Relaxed surfaces of YNi2 (Fd-3m)

Miller indices refer to the conventional cell with roughly a = 7.1 Å. A slab's termination, or an adsorbate's site, needn't be the most stable one. Unless it was free, the lattice is the bulk crystal's, which may come from another functional.

A (111) slab (32 Ni and 16 Y atoms), relaxed in r2SCAN with the first 22 atoms held:
48
Lattice="5.0361 0 0 0 8.7228 0 0 0 31.7478" pbc="T T F"
Ni 1.259 0.727 12.276
Ni 3.777 5.088 12.276
Y 3.777 2.181 12.79
Y 1.259 6.542 12.79
Ni 0 0 14.332
Ni 2.518 0 14.332
Ni 1.259 2.181 14.332
Ni 0 4.361 14.332
Ni 2.518 4.361 14.332
Ni 3.777 6.542 14.332
Y 3.777 2.181 15.874
Y 1.259 6.542 15.874
Ni 1.259 3.634 16.388
Ni 3.777 7.996 16.388
Y 1.259 0.727 16.902
Y 3.777 5.088 16.902
Ni 3.777 0.727 18.444
Ni 0 2.908 18.444
Ni 2.518 2.908 18.444
Ni 1.259 5.088 18.444
Ni 0 7.269 18.444
Ni 2.518 7.269 18.444
Y 1.259 0.424 7.938
Y 3.777 6.213 7.895
Ni 3.777 2.132 8.363
Ni 1.259 6.536 8.414
Y 1.259 3.728 8.476
Ni 0.035 1.536 10.241
Ni 2.483 1.536 10.241
Ni 3.777 3.673 10.161
Ni 0.025 5.731 10.295
Ni 2.493 5.731 10.295
Ni 1.259 7.982 10.321
Y 3.777 8.017 11.285
Y 1.259 3.609 11.728
Y 1.259 0.907 20.003
Y 3.777 4.916 20.035
Ni 3.777 2.166 20.543
Ni 1.259 6.526 20.468
Y 3.777 7.958 20.899
Y 1.259 3.648 21.893
Ni 2.57 1.277 22.475
Ni 4.984 1.277 22.475
Ni 3.777 3.637 22.495
Ni 2.586 5.961 22.457
Ni 4.968 5.961 22.457
Ni 1.259 7.983 22.51
Y 3.777 7.953 24.036

A (111) slab (16 Ni and 8 Y atoms), relaxed in r2SCAN with the first 10 atoms held:
24
Lattice="5.0361 0 0 -2.518 4.3614 0 0 0 31.2338" pbc="T T F"
Y 1.259 2.181 12.276
Ni 0 0 13.818
Ni 2.518 0 13.818
Ni -1.259 2.181 13.818
Y 1.259 2.181 15.36
Ni -1.259 3.634 15.874
Y 3.777 0.727 16.388
Ni 1.259 0.727 17.93
Ni 0 2.908 17.93
Ni 2.518 2.908 17.93
Ni 1.259 2.181 7.926
Y -1.259 3.634 7.995
Ni -0.013 1.447 9.753
Ni 2.531 1.447 9.753
Ni 1.259 3.649 9.753
Y -1.259 3.634 11.197
Ni 3.777 0.727 11.779
Y 3.777 0.727 19.47
Ni 1.259 2.181 19.996
Y -1.259 3.634 20.487
Ni -0.007 1.45 22.009
Ni 2.525 1.45 22.009
Ni 1.259 3.642 22.009
Y -1.259 3.634 23.519

A (100) slab (32 Ni and 16 Y atoms), relaxed in r2SCAN:
48
Lattice="7.1221 0 0 0 7.1221 0 0 0 29.5442" pbc="T T F"
Y 6.232 0.89 7.791
Ni 3.703 0.176 8.729
Ni 1.638 1.604 8.729
Ni 6.946 3.419 8.729
Ni 5.518 5.484 8.729
Y 4.049 3.073 9.009
Y 1.293 5.829 9.009
Ni 5.39 0.048 10.403
Ni 7.074 1.732 10.403
Ni 1.738 3.518 10.37
Ni 3.604 5.384 10.37
Y 2.671 0.89 11.139
Y 6.232 4.451 11.139
Ni 5.337 1.786 12.127
Ni 3.567 3.556 12.086
Ni 1.775 5.347 12.086
Ni 0.005 7.117 12.127
Y 0.891 2.672 13.007
Y 4.45 6.231 13.007
Ni 3.551 1.788 13.875
Ni 5.334 3.571 13.875
Ni 0.007 5.332 13.875
Ni 1.79 7.115 13.875
Y 6.232 0.89 14.764
Y 2.671 4.451 14.78
Ni 3.568 0.01 15.669
Ni 1.773 1.771 15.669
Ni 7.113 3.554 15.669
Ni 5.351 5.349 15.669
Y 4.452 2.67 16.537
Y 0.889 6.233 16.537
Ni 1.776 3.556 17.417
Ni 3.566 5.347 17.417
Ni 0.005 1.786 17.458
Ni 5.336 7.117 17.458
Y 2.671 0.89 18.405
Y 6.232 4.451 18.405
Ni 3.513 3.61 19.141
Ni 1.829 5.293 19.141
Ni 5.299 1.823 19.175
Ni 0.043 7.079 19.175
Y 0.488 2.268 20.536
Y 4.854 6.634 20.536
Ni 3.385 1.923 20.815
Ni 5.199 3.737 20.815
Ni 0.142 5.165 20.815
Ni 1.957 6.98 20.815
Y 2.671 4.451 21.754

A (311) slab (40 Ni and 20 Y atoms), relaxed in r2SCAN:
60
Lattice="8.7228 0 0 2.9076 9.6434 0 0 0 26.037" pbc="T T F"
Ni 5.068 5.047 7.992
Y 8.098 1.599 8.299
Y 9.596 6.206 8.262
Y 4.848 2.383 8.543
Y 6.422 7.351 8.621
Ni 7.229 4.402 8.814
Ni 2.906 4.4 8.911
Ni 3.624 6.778 8.916
Ni 8.767 9.201 8.867
Ni 2.092 1.962 8.967
Ni 4.298 9.272 8.965
Ni 9.426 3.755 9.806
Ni 10.88 8.529 9.819
Y 3.67 0.22 10.593
Y 5.16 5.005 10.594
Ni 6.557 0.707 10.826
Ni 7.265 3.022 10.825
Ni 8.015 5.526 10.818
Ni 8.707 7.841 10.818
Ni 2.931 3.064 10.92
Ni 4.388 7.881 10.911
Y 2.179 5.926 11.142
Y 0.703 1.093 11.165
Ni 5.096 2.401 11.915
Ni 6.553 7.238 11.902
Y 9.437 3.735 12.736
Y 10.887 8.545 12.756
Ni 2.907 1.747 13.019
Ni 7.271 1.757 13.027
Ni 3.634 4.164 13.018
Ni 4.362 6.581 13.018
Ni 8.721 6.571 13.01
Ni 5.088 8.986 13.018
Y 6.555 4.594 13.301
Y 8.012 9.427 13.281
Ni 0.716 1.09 14.135
Ni 2.173 5.927 14.122
Y 5.09 2.403 14.895
Y 6.566 7.236 14.872
Ni 2.881 0.447 15.126
Ni 4.338 5.265 15.117
Ni 7.285 0.487 15.219
Ni 7.976 2.803 15.219
Ni 8.726 5.306 15.212
Ni 9.435 7.621 15.211
Y 2.109 3.324 15.443
Y 3.599 8.109 15.444
Ni 6.566 4.573 16.231
Ni 8.019 9.442 16.218
Ni 3.645 1.55 17.121
Ni 4.363 3.929 17.126
Ni 5.177 6.367 17.07
Ni 5.879 8.7 17.072
Ni 8.763 3.927 17.223
Ni 10.133 8.771 17.17
Y 0.847 0.977 17.416
Y 2.421 5.945 17.494
Y 7.893 6.729 17.738
Y 6.396 2.122 17.775
Ni 2.201 3.281 18.045

A (331) slab (56 Ni and 28 Y atoms), relaxed in r2SCAN with the first 30 atoms held:
84
Lattice="10.0722 0 0 2.518 10.9759 0 0 0 26.7375" pbc="T T F"
Ni 2.518 1.733 11.735
Ni 5.036 1.733 11.735
Ni 7.554 1.733 11.735
Ni 10.072 1.733 11.735
Ni 6.295 7.221 11.735
Ni 11.331 7.221 11.735
Y 6.295 10.109 12.348
Y 11.331 10.109 12.348
Ni 3.777 3.755 12.552
Ni 8.813 3.755 12.552
Y 3.777 8.376 12.756
Y 8.813 8.376 12.756
Ni 1.259 0.289 13.369
Ni 6.295 0.289 13.369
Ni 2.518 5.777 13.369
Ni 5.036 5.777 13.369
Ni 7.554 5.777 13.369
Ni 10.072 5.777 13.369
Y 1.259 3.177 13.981
Y 6.295 3.177 13.981
Ni 6.295 7.799 14.186
Ni 11.331 7.799 14.186
Y 3.777 1.444 14.39
Y 8.813 1.444 14.39
Ni 3.777 4.333 15.003
Ni 8.813 4.333 15.003
Ni 2.518 9.821 15.003
Ni 5.036 9.821 15.003
Ni 7.554 9.821 15.003
Ni 10.072 9.821 15.003
Y 3.966 7.362 7.897
Y 8.572 7.42 7.888
Ni 3.77 2.629 7.984
Y 11.335 9.883 8.289
Ni 2.522 4.628 8.697
Ni 5.041 4.6 8.701
Ni 7.576 4.723 8.736
Ni 10.051 4.757 8.734
Ni 3.76 10.078 8.719
Ni 8.83 10.083 8.724
Y 0.997 1.927 8.957
Y 6.555 1.92 8.959
Y 3.775 -0.001 9.063
Ni 6.26 6.641 9.338
Ni 11.367 6.71 9.268
Ni 5.045 8.613 10.148
Ni 7.533 8.606 10.144
Ni 3.771 3.078 10.181
Ni 8.82 3.168 10.152
Ni 2.587 8.574 10.2
Ni 10.012 8.558 10.181
Y 3.767 6.026 10.733
Y 8.822 6.059 10.748
Ni 3.815 10.714 10.972
Ni 8.774 10.709 10.977
Y 1.263 4.261 11.116
Y 6.291 4.255 11.128
Y 3.773 7.293 15.622
Y 8.818 7.299 15.61
Ni 1.221 0.84 15.765
Ni 6.335 0.845 15.761
Y 1.269 5.528 16.004
Y 6.287 5.494 15.99
Ni 2.449 2.98 16.538
Ni 7.575 2.948 16.594
Ni 10.063 2.941 16.589
Ni 5.096 2.996 16.556
Ni 6.288 8.386 16.586
Ni 11.337 8.475 16.556
Ni 8.848 4.912 17.4
Ni 3.741 4.844 17.469
Y 8.815 0.579 17.675
Y 4.039 9.627 17.78
Y 8.553 9.634 17.778
Ni 1.276 1.476 18.018
Ni 6.278 1.471 18.013
Ni 5.058 6.797 18.004
Ni 7.532 6.831 18.001
Ni 2.514 6.925 18.04
Ni 10.067 6.953 18.036
Y 3.773 1.67 18.448
Y 6.536 4.134 18.849
Y 1.071 4.191 18.841
Ni 11.338 8.925 18.754

A (210) slab (28 Ni and 14 Y atoms), relaxed in r2SCAN with the first 16 atoms held:
42
Lattice="7.1221 0 0 -3.5611 7.9628 0 0 0 26.4479" pbc="T T F"
Y 2.671 5.972 11.233
Ni 5.342 0.796 11.631
Ni 0 4.778 11.631
Y 4.451 3.583 12.03
Ni 0 2.389 12.428
Ni -1.781 6.37 12.428
Y 2.671 1.194 12.826
Ni 0 0 13.224
Ni 1.781 3.981 13.224
Y 0.89 6.768 13.622
Ni 5.342 1.593 14.02
Ni 3.561 5.574 14.02
Y -0.89 4.38 14.418
Ni 3.561 3.185 14.816
Ni -1.781 7.166 14.816
Y 0.89 1.991 15.215
Ni -1.821 5.076 7.912
Y -0.882 7.78 8.029
Ni 1.756 2.377 8.724
Y 5.679 2.425 8.688
Y 0.843 4.991 8.743
Ni 3.511 6.458 8.726
Ni 1.626 7.809 9.328
Ni 3.531 4.038 9.355
Ni 3.514 1.577 10.102
Ni -1.766 5.642 10.103
Y 0.726 0.575 10.447
Ni -0.08 7.172 10.846
Ni 1.752 3.232 10.911
Ni 1.843 4.744 15.543
Ni 3.583 0.819 15.675
Y 2.724 7.482 15.982
Ni 0.042 6.367 16.346
Ni 5.253 2.405 16.46
Ni 0.108 3.933 17.028
Ni 1.798 0.079 17.179
Y -2.278 5.248 17.292
Ni -0.053 1.571 17.73
Y 2.506 2.863 17.785
Ni 1.905 5.567 17.758
Y 0.676 7.917 18.448
Ni 3.441 7.277 18.478

A (211) slab (32 Ni and 16 Y atoms), relaxed in r2SCAN with the first 16 atoms held:
48
Lattice="5.0361 0 0 0 12.3359 0 0 0 26.9304" pbc="T T F"
Ni 1.259 4.112 12.011
Y 1.259 8.738 12.011
Ni 3.777 10.28 12.011
Y 1.259 11.822 12.011
Ni 0 2.056 12.738
Ni 2.518 2.056 12.738
Ni 3.777 0 13.465
Y 3.777 4.626 13.465
Ni 1.259 6.168 13.465
Y 3.777 7.71 13.465
Ni 0 10.28 14.192
Ni 2.518 10.28 14.192
Y 1.259 0.514 14.919
Ni 3.777 2.056 14.919
Y 1.259 3.598 14.919
Ni 1.259 8.224 14.919
Y 3.777 11.697 7.773
Ni 3.777 3.979 8
Ni 2.555 1.934 8.554
Ni 4.999 1.934 8.554
Y 1.259 4.59 8.781
Y 1.259 8.022 8.91
Ni 3.777 6.148 9.187
Ni 1.259 12.299 9.159
Ni 2.528 10.32 9.884
Ni 5.026 10.32 9.884
Ni 3.777 8.237 10.513
Y 3.777 0.562 10.605
Ni 1.259 2.079 10.587
Y 3.777 3.682 10.575
Ni 0.046 6.216 11.233
Ni 2.472 6.216 11.233
Ni 0.048 6.152 15.677
Ni 2.47 6.152 15.677
Ni 1.259 10.214 16.331
Ni 3.777 4.112 16.365
Y 3.777 8.683 16.383
Y 3.777 11.814 16.387
Ni 2.535 2.047 17.022
Ni 5.02 2.047 17.022
Ni 3.777 6.173 17.669
Ni 1.259 12.298 17.718
Y 1.259 4.337 18.115
Y 1.259 7.746 18.118
Ni 2.554 10.36 18.333
Ni 5 10.36 18.333
Ni 1.259 1.851 19.031
Y 3.777 0.865 19.314
